Relaxed point defects in Sn3S5W (Pc)

Each is one defect in a periodic cell, named by the atoms that it adds and removes. Nearby atoms may have rearranged, and its site needn't be the most stable one. Unless it was free, the lattice is the bulk crystal's, which may come from another functional.

Sn in place of one W atom (S60Sn37W11, charge -2), relaxed in r2SCAN+rVV10:
108
Lattice="5.7874 0 6.143 11.2514 0 -6.055 0 23.5566 0" pbc="T T T"
Sn 10.772 22.088 -5.462
S 10.346 10.212 -5.118
S 10.345 13.334 -5.114
Sn 11.666 4.258 -4.582
Sn 8.871 7.129 -4.606
Sn 11.706 16.398 -4.587
Sn 8.825 19.31 -4.601
S 8.989 4.532 -4.23
S 11.814 6.819 -4.22
S 8.991 16.756 -4.243
S 11.845 19.007 -4.203
S 7.569 10.213 -3.572
W 11.301 11.772 -3.575
S 7.572 13.341 -3.575
S 13.183 10.209 -3.516
S 13.192 13.33 -3.525
S 7.798 1.116 -2.806
S 13.478 1.121 -2.773
S 10.638 22.439 -2.79
Sn 5.145 1.468 -2.431
Sn 10.823 1.468 -2.403
Sn 7.986 22.087 -2.419
Sn 13.666 22.093 -2.392
S 4.775 10.232 -2.067
S 4.776 13.325 -2.072
S 10.424 10.201 -2.041
W 8.591 11.778 -2.047
W 14.228 11.771 -1.973
S 10.432 13.352 -2.044
Sn 3.192 4.252 -1.562
Sn 6.08 7.139 -1.554
Sn 3.227 16.401 -1.584
Sn 8.928 16.446 -1.55
Sn 8.877 4.242 -1.54
Sn 14.555 4.255 -1.511
Sn 11.769 7.153 -1.545
Sn 14.603 16.406 -1.531
Sn 6.025 19.289 -1.539
Sn 11.716 19.307 -1.524
S 6.217 4.54 -1.167
S 3.366 6.812 -1.216
S 9.051 6.794 -1.193
S 6.187 16.731 -1.17
S 3.353 19.007 -1.198
S 9.038 19.042 -1.168
S 11.896 4.543 -1.148
S 14.724 6.809 -1.15
S 11.865 16.751 -1.15
S 14.716 19.011 -1.146
S 1.853 10.191 -0.633
W 5.885 11.781 -0.596
S 1.852 13.356 -0.632
S 7.693 10.194 -0.533
S 13.287 10.194 -0.476
W 11.436 11.774 -0.525
S 7.695 13.361 -0.533
S 13.287 13.352 -0.48
S 5.013 1.118 0.241
S 2.172 22.441 0.226
S 10.692 1.116 0.269
S 16.372 1.119 0.302
S 7.851 22.438 0.254
S 13.532 22.438 0.281
Sn 2.362 1.47 0.61
Sn 8.038 1.466 0.635
Sn 5.199 22.086 0.63
Sn 13.717 1.465 0.666
Sn 10.878 22.086 0.656
Sn 3.079 11.768 0.912
S 5.021 10.168 0.972
S 10.514 10.211 1.007
W 8.646 11.777 0.999
W 14.273 11.775 1.028
S 10.513 13.338 1.007
S 5.012 13.387 0.976
Sn 6.085 4.253 1.518
Sn 11.768 4.252 1.533
Sn 8.985 7.122 1.496
Sn 3.303 7.166 1.477
Sn 6.131 16.402 1.51
Sn 11.813 16.426 1.53
Sn 3.25 19.299 1.491
Sn 8.922 19.316 1.524
S 3.421 16.74 1.84
S 9.094 4.528 1.886
S 3.414 4.554 1.858
S 6.248 6.805 1.878
S 11.92 6.809 1.911
S 9.104 16.757 1.865
S 6.27 19.038 1.877
S 11.954 19.025 1.914
S 7.74 10.177 2.516
W 5.937 11.779 2.528
W 11.497 11.776 2.535
S 7.746 13.379 2.518
S 7.907 1.12 3.31
S 5.067 22.444 3.299
S 10.745 22.44 3.328
Sn 5.256 1.475 3.687
Sn 8.091 22.092 3.698
S 4.834 10.222 3.99
W 8.686 11.776 3.977
S 4.832 13.33 3.993
Sn 6.197 7.166 4.558
Sn 6.138 19.308 4.557
S 6.327 4.541 4.938
S 6.289 16.753 4.93
W 5.774 11.775 5.529

Sn in place of one W atom (S60Sn37W11, charge -1, atomic moments summing to 0.8 μB), relaxed in r2SCAN+rVV10:
108
Lattice="5.7874 0 6.143 11.2514 0 -6.055 0 23.5566 0" pbc="T T T"
Sn 10.77 22.096 -5.463
S 10.35 10.21 -5.12
S 10.35 13.336 -5.118
Sn 11.665 4.241 -4.578
Sn 8.868 7.106 -4.609
Sn 11.704 16.431 -4.589
Sn 8.822 19.324 -4.6
S 8.989 4.528 -4.229
S 11.814 6.812 -4.219
S 8.992 16.761 -4.241
S 11.84 19.017 -4.203
S 7.574 10.215 -3.573
W 11.294 11.772 -3.571
S 7.576 13.342 -3.575
S 13.173 10.211 -3.508
S 13.185 13.321 -3.52
S 7.798 1.121 -2.802
S 13.478 1.125 -2.773
S 10.64 22.434 -2.788
Sn 5.144 1.46 -2.432
Sn 10.822 1.459 -2.404
Sn 7.986 22.094 -2.419
Sn 13.666 22.101 -2.392
S 4.786 10.226 -2.062
S 4.787 13.331 -2.064
S 10.422 10.2 -2.036
W 8.594 11.779 -2.048
W 14.2 11.769 -1.964
S 10.43 13.355 -2.041
Sn 3.195 4.237 -1.564
Sn 6.082 7.113 -1.557
Sn 3.226 16.437 -1.583
Sn 8.923 16.467 -1.551
Sn 8.877 4.228 -1.539
Sn 14.555 4.242 -1.51
Sn 11.766 7.123 -1.545
Sn 14.6 16.437 -1.53
Sn 6.029 19.309 -1.539
Sn 11.717 19.32 -1.522
S 6.214 4.533 -1.171
S 11.893 4.539 -1.151
S 3.365 6.805 -1.216
S 9.051 6.79 -1.191
S 14.724 6.805 -1.151
S 6.184 16.74 -1.171
S 11.862 16.753 -1.154
S 3.355 19.02 -1.199
S 9.039 19.045 -1.171
S 14.716 19.02 -1.148
S 1.832 10.185 -0.642
W 5.883 11.778 -0.589
S 1.834 13.359 -0.638
S 7.7 10.196 -0.531
S 13.282 10.188 -0.467
W 11.437 11.776 -0.522
S 7.699 13.359 -0.529
S 13.283 13.359 -0.473
S 5.014 1.122 0.241
S 2.172 22.437 0.226
S 10.693 1.121 0.269
S 16.373 1.123 0.302
S 7.852 22.435 0.255
S 13.532 22.436 0.283
Sn 2.361 1.462 0.609
Sn 8.038 1.458 0.637
Sn 5.197 22.096 0.627
Sn 13.718 1.459 0.668
Sn 10.878 22.095 0.656
Sn 3.078 11.759 0.885
S 5.043 10.163 0.981
S 10.521 10.209 1.012
W 8.659 11.776 1.002
W 14.279 11.775 1.024
S 10.519 13.341 1.012
S 5.024 13.379 0.986
Sn 6.087 4.239 1.514
Sn 11.77 4.238 1.534
Sn 3.298 7.13 1.473
Sn 8.984 7.099 1.494
Sn 6.135 16.442 1.503
Sn 11.815 16.452 1.525
Sn 3.248 19.316 1.492
Sn 8.925 19.328 1.521
S 3.426 16.749 1.844
S 3.415 4.544 1.858
S 9.096 4.524 1.883
S 6.248 6.802 1.874
S 11.921 6.803 1.909
S 9.105 16.762 1.868
S 6.265 19.04 1.878
S 11.949 19.032 1.914
S 7.758 10.183 2.522
W 5.946 11.776 2.521
W 11.502 11.777 2.539
S 7.759 13.371 2.525
S 7.906 1.124 3.312
S 5.068 22.44 3.3
S 10.747 22.436 3.329
Sn 5.254 1.467 3.685
Sn 8.092 22.099 3.696
S 4.816 10.223 3.976
W 8.698 11.775 3.994
S 4.815 13.325 3.977
Sn 6.196 7.125 4.549
Sn 6.139 19.325 4.562
S 6.323 4.532 4.937
S 6.286 16.761 4.93
W 5.762 11.775 5.515
